Relaxed surfaces of Nd3CuO (Cmcm)

Miller indices refer to the conventional cell with roughly a = 3.8 Å, b = 12.4 Å, c = 9.8 Å. A slab's termination, or an adsorbate's site, needn't be the most stable one. Unless it was free, the lattice is the bulk crystal's, which may come from another functional.

A (130) slab with H added as an adsorbate (8 Cu, 1 H, 24 Nd and 8 O atoms), relaxed in RPBE with the first 20 atoms held:
41
Lattice="8.5095 0 0 0 9.9225 0 0 0 25.4182" pbc="T T F"
Cu 2.306 7.442 6.69
Nd 5.347 7.442 6.787
Nd 8.348 5.573 6.997
Nd 8.348 9.311 6.997
O 5.967 5.056 7.267
O 5.967 9.828 7.267
Nd 3.504 0.563 7.655
Nd 3.504 4.398 7.655
Nd 6.49 2.481 7.793
Cu 1.031 2.481 7.895
Cu 8.312 7.442 9.234
Nd 2.835 7.442 9.495
Nd 5.919 5.601 9.809
Nd 5.919 9.282 9.809
O 3.409 0.039 10.043
O 3.409 4.922 10.043
Nd 0.924 0.613 10.33
Nd 0.924 4.349 10.33
Nd 4.077 2.481 10.626
Cu 7.079 2.481 10.675
Nd 0.168 7.442 12.282
Cu 5.676 7.442 12.264
Nd 3.321 5.576 12.572
Nd 3.321 9.308 12.572
O 0.841 4.996 12.902
O 0.841 9.887 12.902
Nd 6.838 0.638 13.127
Nd 6.838 4.323 13.127
Nd 1.419 2.481 13.413
Cu 4.439 2.481 13.678
Cu 3.232 7.442 14.979
Nd 6.295 7.442 15.181
Nd 0.742 5.574 15.279
Nd 0.742 9.31 15.279
O 6.771 0.112 15.638
O 6.771 4.849 15.638
Nd 4.407 0.612 15.917
Nd 4.407 4.349 15.917
Nd 7.414 2.481 16.14
Cu 1.915 2.481 16.198
H 8.319 7.442 16.406

A (130) slab with H added as an adsorbate (8 Cu, 1 H, 24 Nd and 8 O atoms), relaxed in RPBE with the first 20 atoms held:
41
Lattice="8.5095 0 0 0 9.9225 0 0 0 25.4182" pbc="T T F"
Cu 2.306 7.442 6.69
Nd 5.347 7.442 6.787
Nd 8.348 5.573 6.997
Nd 8.348 9.311 6.997
O 5.967 5.056 7.267
O 5.967 9.828 7.267
Nd 3.504 0.563 7.655
Nd 3.504 4.398 7.655
Nd 6.49 2.481 7.793
Cu 1.031 2.481 7.895
Cu 8.312 7.442 9.234
Nd 2.835 7.442 9.495
Nd 5.919 5.601 9.809
Nd 5.919 9.282 9.809
O 3.409 0.039 10.043
O 3.409 4.922 10.043
Nd 0.924 0.613 10.33
Nd 0.924 4.349 10.33
Nd 4.077 2.481 10.626
Cu 7.079 2.481 10.675
Nd 0.171 7.442 12.284
Cu 5.673 7.442 12.251
Nd 3.32 5.572 12.588
Nd 3.32 9.312 12.588
O 0.848 4.99 12.875
O 0.848 9.893 12.875
Nd 6.823 0.639 13.103
Nd 6.823 4.322 13.103
Nd 1.387 2.481 13.423
Cu 4.434 2.481 13.718
Cu 3.228 7.442 15.017
Nd 6.261 7.442 15.138
Nd 0.733 5.527 15.249
Nd 0.733 9.357 15.249
O 6.781 0.054 15.645
O 6.781 4.907 15.645
Nd 4.442 0.659 16.008
Nd 4.442 4.302 16.008
Nd 7.45 2.481 16.102
Cu 1.993 2.481 16.246
H 3.414 2.481 17.207

A (130) slab with CO added as an adsorbate (1 C, 8 Cu, 24 Nd and 9 O atoms), relaxed in RPBE with the first 20 atoms held:
42
Lattice="8.5095 0 0 0 9.9225 0 0 0 25.4182" pbc="T T F"
Cu 2.306 7.442 6.69
Nd 5.347 7.442 6.787
Nd 8.348 5.573 6.997
Nd 8.348 9.311 6.997
O 5.967 5.056 7.267
O 5.967 9.828 7.267
Nd 3.504 0.563 7.655
Nd 3.504 4.398 7.655
Nd 6.49 2.481 7.793
Cu 1.031 2.481 7.895
Cu 8.312 7.442 9.234
Nd 2.835 7.442 9.495
Nd 5.919 5.601 9.809
Nd 5.919 9.282 9.809
O 3.409 0.039 10.043
O 3.409 4.922 10.043
Nd 0.924 0.613 10.33
Nd 0.924 4.349 10.33
Nd 4.077 2.481 10.626
Cu 7.079 2.481 10.675
Nd 0.192 7.42 12.285
Cu 5.694 7.439 12.26
Nd 3.342 5.599 12.553
Nd 3.324 9.349 12.612
O 0.843 5.011 12.855
O 0.844 9.879 12.895
Nd 6.777 4.226 13.139
Nd 6.853 0.613 13.153
Nd 1.396 2.509 13.343
Cu 4.396 2.279 13.819
Cu 3.309 7.455 14.989
Nd 6.279 7.219 15.132
Nd 0.869 5.502 15.302
Nd 0.765 9.361 15.288
O 6.8 4.899 15.559
O 6.935 0.026 15.656
Cu 2.18 2.011 15.993
Nd 4.201 4.197 16.049
Nd 4.672 0.406 16.104
Nd 7.585 2.655 16.235
C 1.908 3.78 16.852
O 0.708 4.053 17.352

A (130) slab with CO added as an adsorbate (1 C, 8 Cu, 24 Nd and 9 O atoms), relaxed in RPBE with the first 20 atoms held:
42
Lattice="8.5095 0 0 0 9.9225 0 0 0 25.4182" pbc="T T F"
Cu 2.306 7.442 6.69
Nd 5.347 7.442 6.787
Nd 8.348 5.573 6.997
Nd 8.348 9.311 6.997
O 5.967 5.056 7.267
O 5.967 9.828 7.267
Nd 3.504 0.563 7.655
Nd 3.504 4.398 7.655
Nd 6.49 2.481 7.793
Cu 1.031 2.481 7.895
Cu 8.312 7.442 9.234
Nd 2.835 7.442 9.495
Nd 5.919 5.601 9.809
Nd 5.919 9.282 9.809
O 3.409 0.039 10.043
O 3.409 4.922 10.043
Nd 0.924 0.613 10.33
Nd 0.924 4.349 10.33
Nd 4.077 2.481 10.626
Cu 7.079 2.481 10.675
Nd 0.166 7.416 12.233
Cu 5.664 7.453 12.253
Nd 3.352 5.588 12.546
Nd 3.309 9.356 12.647
O 0.784 5.013 12.827
O 0.829 9.839 12.883
Nd 6.906 0.621 13.133
Nd 6.752 4.191 13.112
Nd 1.425 2.601 13.489
Cu 4.453 2.135 13.829
Cu 3.351 7.402 14.961
Nd 6.247 7.077 15.112
Nd 0.878 5.603 15.215
Nd 0.748 9.264 15.295
O 6.784 4.785 15.594
O 7.064 0.167 15.696
Cu 2.388 1.541 15.894
C 1.633 3.338 15.909
Nd 4.122 4.101 15.999
Nd 7.584 2.571 16.145
Nd 4.802 0.134 16.202
O 1.848 4.229 16.94

A (130) slab (8 Cu, 24 Nd and 8 O atoms), relaxed in RPBE with the first 20 atoms held:
40
Lattice="8.5095 0 0 0 9.9225 0 0 0 25.4182" pbc="T T F"
Cu 2.306 7.442 6.69
Nd 5.347 7.442 6.787
Nd 8.348 5.573 6.997
Nd 8.348 9.311 6.997
O 5.967 5.056 7.267
O 5.967 9.828 7.267
Nd 3.504 0.563 7.655
Nd 3.504 4.398 7.655
Nd 6.49 2.481 7.793
Cu 1.031 2.481 7.895
Cu 8.312 7.442 9.234
Nd 2.835 7.442 9.495
Nd 5.919 5.601 9.809
Nd 5.919 9.282 9.809
O 3.409 0.039 10.043
O 3.409 4.922 10.043
Nd 0.924 0.613 10.33
Nd 0.924 4.349 10.33
Nd 4.077 2.481 10.626
Cu 7.079 2.481 10.675
Cu 5.677 7.441 12.242
Nd 0.169 7.441 12.29
Nd 3.327 5.575 12.587
Nd 3.324 9.308 12.587
O 0.835 4.996 12.87
O 0.837 9.885 12.878
Nd 6.837 0.639 13.108
Nd 6.835 4.316 13.106
Nd 1.418 2.481 13.422
Cu 4.446 2.469 13.684
Cu 3.214 7.443 15.018
Nd 6.269 7.427 15.122
Nd 0.746 5.522 15.252
Nd 0.74 9.361 15.262
O 6.788 4.861 15.649
O 6.797 0.098 15.652
Nd 4.419 0.6 15.925
Nd 4.402 4.338 15.915
Nd 7.408 2.484 16.132
Cu 1.943 2.462 16.222
